Relaxed structures: P-6m2 LiPd(10-10) on Fm-3m CaS(100)

3 cells of LiPd(10-10) on 2 of CaS(100), with [0001] along [011]; the film is strained by −2.6% and −2.9% in the plane and +2.3% along its normal. The learned potential PET-MAD placed the film on the substrate, for up to three pairs of terminations. DFT then relaxed up to 6 Å on each side of the interface, with the rest of the substrate held and the rest of the film rigid, and the same atoms of each slab alone.

The interface (14 Ca, 15 Li, 15 Pd and 14 S atoms), relaxed in r2SCAN+rVV10:
58
Lattice="4.0193 0 0 0 8.0386 0 0 0 43.2" pbc="T T F"
S 2.013 2.008 6.584
S 2.013 6.027 6.584
Ca 0.003 4.017 6.665
Ca 0.003 8.036 6.665
Ca 2.012 2.009 9.424
Ca 2.012 6.028 9.424
S 0.001 -0.001 9.458
S 0.001 4.019 9.458
Ca 0 0 12.281
S 2.01 2.01 12.281
Ca 0 4.019 12.281
S 2.01 6.029 12.281
S 0 0 15.123
Ca 2.01 2.01 15.123
S 0 4.019 15.123
Ca 2.01 6.029 15.123
Ca 0 0 17.965
S 2.01 2.01 17.965
Ca 0 4.019 17.965
S 2.01 6.029 17.965
Ca 2.006 2.007 20.765
S 4.015 4.028 20.793
Ca 2.006 6.027 20.809
S 4.015 8.025 20.795
S 2.002 2.006 23.517
Ca 4.012 0.029 23.618
Ca 4.012 3.982 23.614
S 2.002 6.022 23.706
Pd 1.996 1.984 25.927
Pd 1.996 4.671 25.898
Pd 1.995 7.333 25.899
Li 4.004 6.01 26.741
Li 4.004 0.68 26.796
Li 4.006 3.3 26.796
Pd 1.993 0.629 28.333
Pd 1.994 3.316 28.337
Pd 1.993 5.992 28.404
Li 4.003 1.982 29.25
Li 4.003 4.659 29.244
Li 4.001 7.346 29.242
Pd 1.993 1.966 30.804
Pd 1.993 4.642 30.807
Pd 1.992 7.329 30.807
Li 4.002 0.627 31.717
Li 4.002 3.306 31.717
Li 4.002 5.986 31.717
Pd 1.995 0.628 33.259
Pd 1.995 3.307 33.259
Pd 1.995 5.987 33.259
Li 4.005 1.973 34.18
Li 4.005 4.652 34.18
Li 4.005 7.332 34.18
Pd 1.995 1.964 35.678
Pd 1.995 4.643 35.678
Pd 1.995 7.323 35.678
Li 4.003 0.622 36.721
Li 4.003 3.302 36.721
Li 4.003 5.981 36.721

The strained slab of P-6m2 LiPd(10-10) alone (15 Li and 15 Pd atoms), relaxed in r2SCAN+rVV10:
30
Lattice="4.0193 0 0 0 8.0386 0 0 0 24" pbc="T T F"
Pd 1.989 1.952 6.613
Pd 1.989 4.632 6.613
Pd 1.989 7.312 6.613
Li 3.999 0.613 7.218
Li 3.999 3.292 7.218
Li 3.999 5.972 7.218
Pd 1.989 0.613 8.982
Pd 1.989 3.292 8.982
Pd 1.989 5.972 8.982
Li 3.999 1.953 9.799
Li 3.999 4.632 9.799
Li 3.999 7.312 9.799
Pd 1.989 1.952 11.411
Pd 1.989 4.631 11.411
Pd 1.989 7.311 11.411
Li 3.998 0.611 12.297
Li 3.998 3.291 12.297
Li 3.998 5.97 12.297
Pd 1.991 0.613 13.839
Pd 1.991 3.292 13.839
Pd 1.991 5.971 13.839
Li 4.002 1.957 14.761
Li 4.002 4.637 14.761
Li 4.002 7.316 14.761
Pd 1.991 1.948 16.258
Pd 1.991 4.628 16.258
Pd 1.991 7.308 16.258
Li 4 0.607 17.302
Li 4 3.287 17.302
Li 4 5.966 17.302
